Relaxed crystal structures

CoTi6N4 (Cmcm), relaxed in r2SCAN:
{"group": "Cmcm", "cell": {"a": 2.998, "b": 10.116, "c": 15.763}, "sites": [["Ti", "4a", 0, 0, 0], ["Ti", "4c", 0, 0.1547, 0.25], ["Ti", "8f", 0, 0.2763, 0.5801], ["Ti", "8f", 0, 0.4586, 0.1537], ["Co", "4c", 0, 0.8376, 0.25], ["N", "8f", 0, 0.0924, 0.1214], ["N", "8f", 0, 0.3626, 0.0401]]}

NbMo6N4 (C2/m), relaxed in r2SCAN:
{"group": "C2/m", "cell": {"a": 9.348, "b": 4.23, "c": 6.67, "beta": 100.97}, "sites": [["Nb", "2a", 0, 0, 0], ["Mo", "4i", 0.696, 0, 0.1585], ["Mo", "4i", 0.4452, 0, 0.2981], ["Mo", "4i", 0.1527, 0, 0.4345], ["N", "4i", 0.2285, 0, 0.1404], ["N", "4i", 0.9263, 0, 0.289]]}
